Relaxed structures: amorphous SiO2/HfO2 with an oxide layer of 75% Lu and 25% Ta

Each slab has the added oxide between SiO2 below and HfO2 above. Learned potentials melted, quenched and relaxed it. DFT then relaxed only its middle, for up to 12 steps.

A slab (Hf24Lu6O110Si24Ta2), relaxed in r2SCAN:
166
Lattice="10.5 0 0 0 10.5 0 0 0 29" pbc="T T F"
O 3.506 0.895 5.162
O 6.03 0.002 5.289
O 0.724 1.404 5.312
O 8.492 1.073 5.39
O 3.828 8.836 5.601
Si 4.524 10.298 5.825
Si 2.151 1.126 6.045
Si 7.138 0.727 6.235
Si 9.848 1.529 6.17
O 7.426 4.479 6.218
O 1.508 7.546 6.163
O 4.62 3.964 6.274
O 1.972 4.996 6.371
O 9.909 5.659 6.453
O 9.697 3.078 6.576
Si 2.565 8.672 6.645
O 6.497 2.115 6.806
Si 0.924 6.165 6.837
O 1.912 10.171 6.767
O 2.488 2.455 6.941
Si 6.124 3.7 6.877
Si 3.104 3.962 6.942
Si 8.919 4.444 6.924
O 7.571 10.186 7.419
O 4.598 0.019 7.463
O 9.974 0.565 7.483
O 3.237 8.404 8.12
Si 8.942 10.105 8.301
O 6.092 4.233 8.421
O 3.309 4.565 8.407
O 0.801 6.593 8.406
O 8.658 4.427 8.543
O 9.435 8.549 8.535
Si 4.135 9.627 8.748
Si 7.311 4.332 9.44
Si 10.354 7.503 9.38
O 5.467 9.054 9.474
O 8.687 0.104 9.77
O 3.408 0.175 9.753
Si 3.651 4.414 9.989
O 4.155 2.822 10.143
O 7.062 5.822 10.057
O 9.487 6.505 10.327
O 7.186 3.124 10.44
Si 3.242 1.512 10.648
O 4.591 5.587 10.6
O 0.662 8.251 10.616
O 1.669 1.882 10.695
Si 6.166 9.018 10.924
O 2.404 4.497 11.042
Si 8.04 6.631 11
O 7.669 8.245 11.01
O 2.976 7.388 11.258
O 6.46 10.48 11.558
O 9.672 1.504 11.799
Si 4.357 6.713 11.784
O 5.339 8.001 11.819
Lu 8.607 10.3 11.765
Lu 5.99 2.222 11.858
Si 1.517 7.597 11.856
Si 0.642 1.958 11.956
O 3.923 1.33 12.1
Si 1.732 4.669 12.503
O 7.92 5.902 12.463
O 1.037 6.161 12.495
O 0.62 3.466 12.593
O 5.643 4.224 12.646
O 7.925 3.117 12.887
O 1.332 0.834 12.992
Si 7.169 4.557 13.002
O 1.591 8.705 13.044
O 4.397 6.378 13.351
O 9.755 9.664 13.661
Si 0.854 9.941 13.771
O 2.557 4.346 13.881
Lu 3.329 1.127 14.189
O 6.973 8.694 14.206
O 7.765 0.825 14.484
O 5.094 2.372 14.64
O 7.148 4.577 14.645
Hf 8.475 2.778 14.816
Lu 4.709 4.723 14.838
O 4.723 10.216 14.795
Lu 4.97 7.991 14.99
O 10.321 2.055 15.21
Ta 8.391 9.284 15.156
O 1.464 10.248 15.208
O 9.524 4.507 15.41
O 8.965 7.524 15.505
Lu 1.09 3.932 15.551
Hf 6.02 0.925 15.728
O 3.372 6.509 15.681
O 2.386 2.094 15.835
O 6.097 6.345 15.873
Hf 8.021 5.881 16.028
O 7.463 2.548 16.548
Ta 0.465 0.965 16.655
O 9.884 9.854 16.665
O 7.331 9.97 16.664
O 4.815 8.613 17.012
O 1.507 5.402 17.127
Si 2.584 6.636 17.055
O 4.377 3.896 17.172
O 4.918 1.131 17.437
O 1.757 7.974 17.401
O 1.071 2.972 17.625
Hf 3.122 2.337 17.798
O 8.172 4.946 17.84
O 1.844 0.411 17.872
O 9.539 1.31 17.989
O 8.174 7.86 18.187
Hf 8.194 2.828 18.446
O 3.607 6.374 18.355
Hf 8.415 9.895 18.464
Hf 4.97 7.945 18.724
Hf 1.467 9.244 18.831
Hf 4.867 4.761 18.929
O 7.29 1.114 19.042
Hf 0.976 4.629 18.995
O 6.147 6.321 19.184
O 10.343 6.238 19.271
Hf 8.386 6.316 19.303
Hf 5.333 0.734 19.376
O 2.972 3.938 19.426
O 3.523 1.451 19.505
O 6.401 3.48 19.471
O 9.856 3.574 19.544
O 10.08 9.184 19.504
O 6.337 9.308 19.47
O 3.28 8.859 19.57
O 1.318 4.974 21.163
O 4.803 4.975 21.163
O 8.308 4.973 21.159
O 1.317 10.225 21.167
O 4.812 10.223 21.171
O 8.316 10.224 21.173
O 1.317 2.447 21.366
O 4.815 2.447 21.364
O 8.319 2.449 21.361
O 1.311 7.699 21.358
O 4.811 7.698 21.364
O 8.312 7.698 21.355
Hf 6.565 3.564 21.645
Hf 10.069 3.562 21.648
Hf 3.066 3.565 21.651
Hf 3.061 8.816 21.652
Hf 6.562 8.815 21.655
Hf 10.063 8.816 21.651
Hf 1.311 6.229 22.748
Hf 4.808 6.226 22.749
Hf 8.31 6.228 22.744
Hf 1.317 0.976 22.755
Hf 4.816 0.978 22.755
Hf 8.318 0.981 22.755
O 3.062 4.936 23.125
O 6.558 4.935 23.114
O 10.062 4.937 23.115
O 3.064 10.184 23.127
O 6.565 10.185 23.128
O 10.07 10.185 23.125
O 3.068 2.127 23.182
O 6.569 2.127 23.174
O 10.066 2.128 23.181
O 3.057 7.378 23.178
O 6.563 7.375 23.177
O 10.058 7.377 23.175

A slab (Hf24Lu6O110Si24Ta2), relaxed in r2SCAN:
166
Lattice="10.5 0 0 0 10.5 0 0 0 29" pbc="T T F"
O 4.682 3.587 5.241
O 3.889 1.062 5.325
O 5.248 6.187 5.318
O 7.399 4.626 5.353
O 4.439 8.883 5.415
O 2.062 2.992 5.678
Si 5.783 4.693 5.736
O 0.279 1.008 5.758
O 9.86 3.636 5.929
Si 3.622 2.554 5.964
O 8.658 9.953 6.014
O 9.553 6.292 6.087
Si 5.192 7.603 6.113
Si 4.602 10.347 6.122
Si 0.587 2.57 6.25
O 6.201 0.14 6.29
Si 8.778 4.847 6.253
O 6.732 8.081 6.39
O 0.325 8.695 6.524
Si 10.162 10.208 6.555
Si 7.301 9.563 6.793
Si 10.303 7.266 7.178
O 5.727 4.439 7.329
O 4.367 7.405 7.483
O 3.867 2.398 7.584
O 4.069 10.345 7.668
O 8.222 4.952 7.8
O 1.017 6.368 7.794
O 0.714 2.523 7.865
O 10.142 0.188 8.109
O 9.318 7.638 8.423
O 7.586 9.566 8.395
Si 6.739 4.906 8.486
Si 4.22 1.172 8.61
Si 10.347 1.604 8.876
O 8.935 2.388 9.017
Si 4.479 6.776 8.957
O 5.71 1.369 9.224
O 5.938 6.125 9.166
O 3.148 5.91 9.266
Si 1.536 6.17 9.315
Si 8.488 8.613 9.395
O 6.932 3.856 9.709
O 3.32 1.065 9.923
O 4.438 8.076 9.928
O 0.793 4.958 10.115
O 1.03 7.479 10.074
Si 8.145 2.963 10.302
O 9.572 9.357 10.342
O 0.398 1.675 10.402
O 1.606 9.858 10.403
O 7.651 7.698 10.46
Si 6.103 1.056 10.772
Si 0.526 8.774 10.87
O 6.094 9.946 10.954
Si 2.76 0.163 11.147
O 7.627 1.578 11.053
Si 4.958 8.81 11.246
O 8.981 3.779 11.429
Si 0.861 5.01 11.747
O 5.225 1.8 11.901
Si 0.818 1.963 11.932
O 3.748 9.632 11.905
Si 7.286 7.637 12.049
O 2.064 5.924 12.243
O 5.67 7.715 12.214
O 2.174 1.15 12.265
O 1.195 3.497 12.278
O 0.453 8.561 12.434
O 6.848 4.21 12.488
O 10.092 5.497 12.678
Si 8.511 4.665 12.821
O 7.921 6.327 12.794
O 8.02 8.814 12.883
O 10.255 1.507 13.061
Ta 5.879 2.955 13.383
Lu 8.617 0.287 13.578
Lu 9.686 7.522 13.681
O 4.066 3.368 13.818
Lu 2.922 5.153 13.916
O 7.122 1.679 14.129
O 8.736 4.007 14.335
O 9.737 9.522 14.791
Lu 0.601 2.422 15.011
O 6.056 3.954 15.097
O 1.872 4.001 15.277
O 2.963 6.455 15.567
O 9.622 7.001 15.768
O 2.324 1.405 15.875
O 9.32 1.602 15.966
Hf 7.631 2.986 15.995
Lu 3.938 3.139 16.022
O 5.717 1.862 16.341
Hf 9.811 8.826 16.6
O 1.327 8.135 16.933
Ta 2.407 6.69 17.311
O 7.242 4.629 17.516
O 4.282 4.801 17.54
Lu 9.227 5.848 17.515
O 8.295 9.9 17.52
O 9.497 3.641 17.556
O 7.52 7.312 17.643
Hf 2.378 0.736 17.711
O 4.258 7.408 17.688
O 0.505 10.246 17.701
O 0.982 5.481 17.825
O 4.176 10.167 17.784
O 7.601 1.93 17.962
Hf 9.54 1.255 18.115
Hf 5.899 6.237 18.057
Hf 5.656 1.145 18.186
O 3.757 2.204 18.181
O 1.037 2.147 18.333
O 9.708 7.825 18.695
Hf 0.488 3.892 19.2
Hf 7.767 8.799 19.16
Hf 7.754 3.571 19.26
Hf 4.215 3.827 19.32
O 2.398 7.655 19.314
Hf 4.212 8.771 19.267
Hf 0.776 8.903 19.367
O 5.95 7.711 19.529
O 5.865 2.577 19.577
O 6.1 10.198 19.611
O 5.886 5.079 19.734
O 9.296 5.093 19.715
O 2.404 10.251 19.701
O 9.398 2.465 19.767
O 2.404 4.572 19.782
O 9.457 10.207 19.776
O 0.672 3.819 21.399
O 4.171 3.819 21.399
O 7.666 3.821 21.402
O 0.682 9.07 21.395
O 4.183 9.069 21.4
O 7.677 9.071 21.396
O 0.674 1.099 21.589
O 4.176 1.097 21.596
O 7.675 1.101 21.593
O 0.676 6.348 21.593
O 4.178 6.349 21.595
O 7.677 6.349 21.594
Hf 2.426 5.235 21.88
Hf 5.925 5.234 21.883
Hf 9.425 5.235 21.882
Hf 2.425 10.485 21.879
Hf 5.926 10.485 21.882
Hf 9.425 10.486 21.875
Hf 0.672 2.57 22.982
Hf 4.172 2.573 22.985
Hf 7.672 2.571 22.986
Hf 0.679 7.823 22.981
Hf 4.18 7.822 22.986
Hf 7.679 7.822 22.983
O 9.428 9.118 23.348
O 2.42 1.427 23.405
O 5.924 1.424 23.41
O 9.424 1.424 23.406
O 2.421 3.87 23.357
O 5.915 3.867 23.36
O 9.418 3.867 23.356
O 2.427 6.678 23.405
O 5.929 6.675 23.41
O 9.429 6.676 23.409
O 2.43 9.121 23.357
O 5.931 9.118 23.358

A slab (Hf24Lu6O110Si24Ta2), relaxed in r2SCAN:
166
Lattice="10.5 0 0 0 10.5 0 0 0 29" pbc="T T F"
O 6.951 3.549 5.094
O 6.337 0.711 5.164
O 8.089 6.135 5.42
O 4.456 2.57 5.465
O 9.718 8.455 5.477
Si 6.037 2.273 5.606
O 7.079 8.586 5.646
O 1.895 8.942 5.628
O 0.237 0.528 5.771
Si 8.378 7.651 6.012
O 2.039 2.406 6.101
Si 7.242 4.876 6.067
Si 0.393 9.435 6.07
O 4.548 9.423 6.136
Si 6.135 9.835 6.086
O 3.613 6.975 6.156
O 5.799 5.492 6.46
Si 3.227 8.515 6.484
O 9.952 2.892 6.592
Si 0.662 1.818 6.677
Si 3.451 2.865 6.721
O 3.433 4.455 7.003
Si 4.321 5.8 7.026
O 6.229 2.314 7.204
O 8.01 4.345 7.411
O 8.595 7.397 7.599
O 6.647 10.227 7.583
O 0.296 9.447 7.683
Si 8.977 3.139 7.875
O 3.767 2.085 8.138
O 2.76 8.645 8.057
Si 6.831 1.205 8.204
O 0.946 1.65 8.288
O 8.358 1.677 8.306
O 4.397 6.359 8.523
Si 1.286 8.733 8.745
O 0.512 7.299 8.922
Si 9.342 7.665 9.025
O 9.839 3.44 9.233
O 5.968 1.351 9.541
Si 4.357 1.579 9.581
O 9.293 9.189 9.645
Si 0.415 2.287 9.703
O 3.733 0.199 10.12
Si 4.229 6.448 10.11
O 8.402 6.819 10.055
O 1.302 9.485 10.206
O 1.551 3.103 10.532
O 3.267 5.221 10.544
O 10.282 1.066 10.595
O 5.761 6.357 10.645
O 3.571 7.845 10.559
O 4.135 2.736 10.687
Si 10.241 9.934 10.767
Si 7.122 7.118 11.033
Si 2.941 3.741 11.091
O 6.928 8.714 11.26
Ta 3.262 9.468 11.559
O 9.944 9.282 12.178
O 7.588 6.451 12.442
O 2.449 0.56 12.487
O 4.815 9.315 12.584
Si 6.473 9.546 12.619
O 6.322 3.6 12.65
O 2.937 3.835 12.704
O 6.557 0.624 12.764
O 2.164 8.5 12.791
O 9.686 5.329 13.169
Ta 7.632 4.658 13.339
Lu 9.376 7.59 13.364
Lu 5.407 2.032 13.8
O 7.366 8.82 13.788
Si 1.869 0.988 13.942
O 0.744 2.128 14.036
Si 3.256 4.598 14.121
O 4.002 5.988 14.196
O 8.584 3.253 14.257
Hf 0.034 3.991 14.381
Si 1.849 8.677 14.356
O 0.787 7.517 14.673
O 1.131 10.167 14.688
O 3.198 1.377 14.814
O 1.85 4.604 14.932
O 6.887 5.173 14.922
O 4.277 3.596 14.978
O 3.143 8.708 15.278
O 8.906 7.413 15.467
O 6.466 2.163 15.745
Hf 7.444 8.652 15.87
O 9.853 4.761 16.09
Lu 5.02 5.623 16.067
O 5.791 7.619 16.125
O 5.87 10.143 16.071
O 8.274 0.104 16.202
Lu 7.963 3.794 16.363
Lu 0.125 6.787 16.544
Si 6.837 0.856 16.632
Hf 3.172 2.446 16.636
Hf 4.329 8.843 16.788
Lu 10.334 0.339 16.983
O 3.516 4.361 17.204
O 3.694 0.339 17.296
O 1.325 1.977 17.303
O 8.774 2.144 17.515
O 3.659 7.04 17.462
O 6.731 5.014 17.61
O 0.564 8.794 17.663
O 7.879 8.622 17.871
O 6.382 1.118 18.215
O 1.004 5.594 18.18
O 3.469 2.343 18.742
Hf 3.051 5.615 18.677
O 5.062 9.188 18.878
Hf 4.417 0.659 19.057
O 10.367 0.615 19.169
Hf 8.582 1.875 19.421
Hf 1.46 2.017 19.441
Hf 6.94 8.902 19.492
O 4.692 5.217 19.629
Hf 6.564 5.246 19.559
Hf 0.783 8.513 19.645
O 10.16 3.217 19.681
Hf 0.241 5.13 19.915
O 10.032 7.081 19.881
O 2.243 7.204 20.043
O 2.543 0.25 20.05
O 7.603 3.59 20.095
O 2.049 3.986 20.058
O 7.31 7.045 20.114
O 7.816 0.094 20.168
O 1.074 1.903 21.763
O 6.323 1.903 21.77
O 1.074 5.404 21.764
O 6.324 5.403 21.77
O 1.075 8.902 21.765
O 6.325 8.902 21.769
O 3.602 1.898 21.965
O 8.85 1.898 21.965
O 3.602 5.398 21.963
O 8.851 5.399 21.964
O 3.603 8.898 21.961
O 8.852 8.897 21.965
Hf 2.49 0.148 22.248
Hf 2.489 3.648 22.248
Hf 2.489 7.148 22.247
Hf 7.739 0.147 22.254
Hf 7.738 3.648 22.253
Hf 7.738 7.148 22.253
Hf 10.327 1.897 23.349
Hf 10.326 5.398 23.35
Hf 5.075 1.897 23.354
Hf 5.074 5.397 23.354
Hf 5.074 8.896 23.352
Hf 10.327 8.896 23.351
O 6.37 0.15 23.726
O 1.121 0.152 23.721
O 1.121 3.649 23.72
O 6.37 3.65 23.728
O 1.122 7.151 23.722
O 6.37 7.151 23.727
O 3.93 0.147 23.776
O 9.182 0.147 23.777
O 3.929 3.649 23.776
O 9.181 3.648 23.776
O 3.929 7.148 23.775
O 9.181 7.147 23.778

A slab (Hf24Lu6O110Si24Ta2), relaxed in r2SCAN:
166
Lattice="10.5 0 0 0 10.5 0 0 0 29" pbc="T T F"
O 7.549 8.555 5.067
O 9.002 6.321 5.248
O 10.416 8.448 5.203
O 5.518 10.246 5.411
O 6.22 2.295 5.598
Si 8.935 7.883 5.608
O 3.552 1.296 5.708
O 8.865 1.651 5.791
O 2.268 9.375 5.82
O 0.997 1.225 5.936
O 2.024 6.709 5.86
O 0.493 4.634 6.006
Si 5.123 1.172 6.088
O 8.237 4.099 6.058
Si 1.264 8.144 6.107
Si 6.49 9.203 6.145
Si 2.34 0.419 6.342
Si 7.66 2.62 6.31
Si 9.44 5.14 6.276
Si 1.809 5.321 6.727
Si 10.136 1.412 6.761
O 3.163 4.462 7.029
O 5.609 8.139 7.001
O 8.773 8.165 7.216
O 7.305 10.165 7.194
O 9.89 0.076 7.64
O 5.156 1.197 7.726
O 0.75 8.021 7.656
O 10.246 2.674 7.79
O 9.471 5.821 7.754
O 7.465 2.416 7.914
Si 8.641 9.618 7.918
O 2.434 0.303 7.952
O 1.423 5.681 8.28
O 5.323 3.706 8.426
Si 4.047 4.688 8.421
O 4.529 6.225 8.432
Si 0.167 6.698 8.452
Si 5.025 7.752 8.477
Si 6.013 2.256 8.623
O 3.753 8.69 8.893
Si 2.748 9.891 9.287
Si 10.386 2.654 9.412
O 6.23 7.945 9.511
O 8.49 9.355 9.5
O 3.186 4.378 9.768
O 1.262 9.445 9.802
O 0.464 4.061 9.992
O 0.038 7.138 10.014
O 0.874 1.552 10.104
O 8.933 2.4 10.095
O 6.023 1.867 10.17
Si 7.287 8.751 10.399
O 3.502 0.044 10.58
Si 1.915 4.362 10.774
Si 1.122 8.228 10.847
O 6.588 9.995 11.126
O 2.605 7.851 11.273
Si 6.203 1.003 11.53
O 7.829 7.64 11.464
Si 1.173 1.798 11.711
Si 8.796 2.602 11.697
O 1.564 5.579 11.726
O 2.146 3.08 11.76
O 8.535 4.164 12.015
Lu 9.878 6.098 12.102
Si 3.491 0.03 12.231
O 7.496 1.749 12.274
O 0.332 8.25 12.284
O 4.866 0.958 12.444
O 10.184 2.046 12.377
O 1.962 0.644 12.511
O 5.822 6.361 12.922
Si 7.08 7.343 12.941
Lu 2.168 7.194 13.267
O 3.529 9.386 13.395
Lu 6.941 4.54 13.485
O 7.007 8.844 13.545
O 8.233 6.381 13.613
O 0.41 6.172 13.893
O 6.195 2.943 14.573
O 8.931 0.338 14.878
O 8.544 3.956 14.882
Lu 0.232 9.614 15.027
Hf 7.82 2.114 15.233
Ta 7.577 9.269 15.323
Lu 9.585 5.798 15.432
O 1.942 8.099 15.395
O 9.144 8.205 15.362
Lu 3.491 9.593 15.597
O 1.822 0.406 15.716
O 6.523 0.435 15.732
O 6.301 7.924 15.834
O 0.655 4.377 16.097
O 7.798 2.409 17.258
O 0.036 9.522 17.344
O 2.556 2.521 17.449
O 7.759 5.818 17.377
O 10.275 6.46 17.392
O 7.726 9.37 17.447
O 5.059 9.576 17.466
O 0.063 2.306 17.608
O 5.335 2.426 17.632
O 2.348 5.809 17.59
O 5.247 5.8 17.59
O 2.546 9.378 17.602
Hf 1.401 0.709 17.729
Ta 1.363 4.022 17.699
Hf 1.4 7.655 17.748
Hf 6.466 0.629 17.817
Hf 6.543 7.508 17.779
Hf 6.541 4.147 17.902
Hf 9.192 2.352 19.028
Hf 9.185 5.967 18.989
Hf 9.244 9.406 18.976
Hf 3.927 2.428 19.08
Hf 3.858 5.866 19.075
Hf 3.917 9.406 19.116
O 2.809 0.715 19.238
O 8.052 0.671 19.161
O 8.075 4.108 19.222
O 8.074 7.647 19.216
O 2.833 4.126 19.345
O 0.13 4.28 19.287
O 2.81 7.616 19.277
O 0.08 0.592 19.485
O 5.331 0.629 19.538
O 5.378 4.163 19.544
O 5.336 7.711 19.452
O 0.144 7.769 19.471
O 4.219 2.427 21.164
O 9.472 2.431 21.154
O 4.221 5.924 21.163
O 9.472 5.923 21.154
O 4.224 9.424 21.162
O 9.475 9.423 21.154
O 1.499 2.419 21.356
O 6.746 2.423 21.359
O 1.499 5.919 21.358
O 6.748 5.922 21.36
O 1.502 9.419 21.353
O 6.749 9.422 21.355
Hf 0.389 0.668 21.638
Hf 5.636 0.671 21.648
Hf 0.386 4.169 21.641
Hf 5.634 4.173 21.649
Hf 0.389 7.668 21.639
Hf 5.637 7.672 21.647
Hf 2.97 2.418 22.748
Hf 8.224 2.422 22.741
Hf 2.971 5.918 22.748
Hf 8.225 5.92 22.743
Hf 2.972 9.418 22.745
Hf 8.226 9.42 22.739
O 4.267 0.672 23.119
O 9.519 0.674 23.108
O 4.265 4.173 23.122
O 9.518 4.174 23.115
O 4.267 7.671 23.119
O 9.519 7.67 23.11
O 1.825 0.667 23.169
O 7.08 0.671 23.169
O 1.824 4.167 23.171
O 7.077 4.172 23.172
O 1.825 7.67 23.169
O 7.079 7.673 23.17

A slab (Hf24Lu6O110Si24Ta2), relaxed in r2SCAN:
166
Lattice="10.5 0 0 0 10.5 0 0 0 29" pbc="T T F"
O 5.884 4.93 5.14
O 6.747 2.186 5.226
O 7.482 9.965 5.292
O 4.007 6.961 5.425
O 6.456 7.503 5.438
O 4.28 2.982 5.589
O 2.08 8.963 5.632
O 2.395 1.121 5.708
Si 5.82 3.424 5.796
O 1.711 3.65 5.792
O 1.597 6.34 5.762
Si 5.43 6.338 5.867
Si 7.099 0.85 6.093
Si 2.645 7.499 6.114
Si 7.484 8.54 6.104
Si 2.865 2.581 6.229
O 9.919 5.189 6.211
O 8.898 7.745 6.151
Si 1.023 4.974 6.403
Si 1.762 10.338 6.463
O 0.201 0.15 6.792
O 5.765 0.5 6.992
Si 9.241 6.435 7.041
O 8.332 1.097 7.112
O 6.34 3.605 7.337
O 5.428 6.012 7.483
O 7.943 5.783 7.732
O 2.886 7.628 7.718
O 7.07 8.876 7.652
O 3.097 2.569 7.828
Si 9.657 0.679 7.923
O 2.472 10.2 7.906
O 1.308 4.886 8.005
Si 6.574 5.019 8.119
O 10.321 6.966 8.162
Si 6.027 9.979 8.243
Si 3.154 8.936 8.64
O 10.076 2.051 8.717
O 4.735 9.194 8.771
O 9.292 10.064 9.043
Si 0.508 5.822 9.087
Si 3.322 2.597 9.41
O 6.785 0.226 9.455
O 3.842 4.093 9.742
O 6.461 5.175 9.719
O 9.779 5.062 9.823
O 1.858 2.444 10.011
O 4.298 1.467 10.071
Si 8.065 9.944 10.128
Si 0.365 1.976 10.174
O 1.439 6.4 10.233
O 2.67 8.646 10.15
O 7.627 8.452 10.428
O 0.389 0.573 10.982
O 3.919 6.462 10.988
Lu 5.731 7.938 10.997
Si 2.448 7.324 11.083
O 10.163 2.957 11.233
Si 3.821 4.763 11.222
Si 9.563 4.445 11.3
Si 6.63 4.933 11.317
O 8.409 0.257 11.536
O 7.937 3.971 11.464
O 4.927 9.69 11.49
Si 4.388 0.699 11.556
O 5.261 4.287 11.854
O 2.56 4.407 12.069
O 6.774 6.33 12.127
Si 9.92 0.193 12.259
O 2.989 0.857 12.284
O 10.035 5.26 12.542
O 5.555 1.432 12.551
O 2.058 7.489 12.609
O 10.38 9.364 12.953
Lu 7.867 2.322 13.162
O 9.87 1.421 13.342
Lu 1.414 5.486 13.544
Lu 1.75 1.714 13.717
O 7.29 4.154 14.072
Si 5.105 1.41 14.168
O 3.863 2.474 14.305
Hf 6.886 6.132 14.297
Lu 1.176 8.756 14.479
O 3.587 5.489 14.621
O 5.417 7.478 14.648
O 1.616 3.635 14.691
O 6.57 1.802 14.775
O 4.741 0.033 14.872
O 2.042 0.149 15.083
O 0.757 6.758 15.097
O 8.449 6.706 15.153
Ta 3.244 3.903 15.686
O 5.928 5.344 15.939
Hf 6.768 3.451 16.055
Ta 4.427 6.778 16.123
O 3.163 8.278 16.131
O 10.195 8.975 16.206
O 8.692 3.077 16.273
Hf 3.548 10.189 16.418
Hf 9.866 7.08 16.495
O 4.734 2.914 16.605
O 3.081 5.547 16.937
O 2.258 3.221 17.216
O 5.335 7.357 17.747
O 2.358 0.593 17.794
O 7.622 0.957 17.76
O 8.349 7.694 17.878
Lu 9.041 9.873 17.857
O 4.871 0.395 17.968
O 7.016 3.849 18.016
O 0.745 6.611 17.985
Hf 8.944 2.826 18.236
Hf 3.695 2.186 18.396
O 10.136 1.19 18.473
Hf 1.789 4.812 18.503
O 10.425 4.086 18.576
O 4.022 4.254 18.952
Hf 6.814 7.548 19.082
Hf 6.446 0.754 19.325
O 10.424 9.246 19.343
Hf 1.21 0.509 19.449
Hf 5.878 4.104 19.61
Hf 1.247 7.773 19.591
O 7.33 9.418 19.745
O 5.141 2.212 19.806
O 2.287 2.201 19.892
O 7.133 5.813 19.907
O 2.447 9.304 19.911
O 7.702 2.373 19.965
O 2.276 6.041 19.995
O 1.088 0.617 21.601
O 6.339 0.614 21.603
O 1.084 4.104 21.612
O 6.335 4.104 21.605
O 1.086 7.603 21.601
O 6.337 7.604 21.599
O 3.612 0.607 21.792
O 8.863 0.611 21.8
O 3.609 4.103 21.805
O 8.86 4.107 21.808
O 3.608 7.601 21.79
O 8.86 7.609 21.797
Hf 2.493 2.354 22.091
Hf 7.744 2.358 22.093
Hf 2.492 5.851 22.09
Hf 7.744 5.857 22.088
Hf 2.497 9.355 22.078
Hf 7.747 9.359 22.087
Hf 5.078 0.604 23.183
Hf 10.332 0.608 23.186
Hf 5.08 4.102 23.188
Hf 10.328 4.106 23.195
Hf 5.077 7.602 23.178
Hf 10.328 7.607 23.183
O 1.12 9.359 23.546
O 3.929 2.35 23.617
O 1.12 2.354 23.565
O 6.368 2.356 23.562
O 9.181 2.357 23.622
O 1.119 5.859 23.562
O 3.93 5.857 23.614
O 6.368 5.856 23.555
O 9.179 5.862 23.616
O 3.93 9.352 23.604
O 6.368 9.355 23.55
O 9.181 9.358 23.614
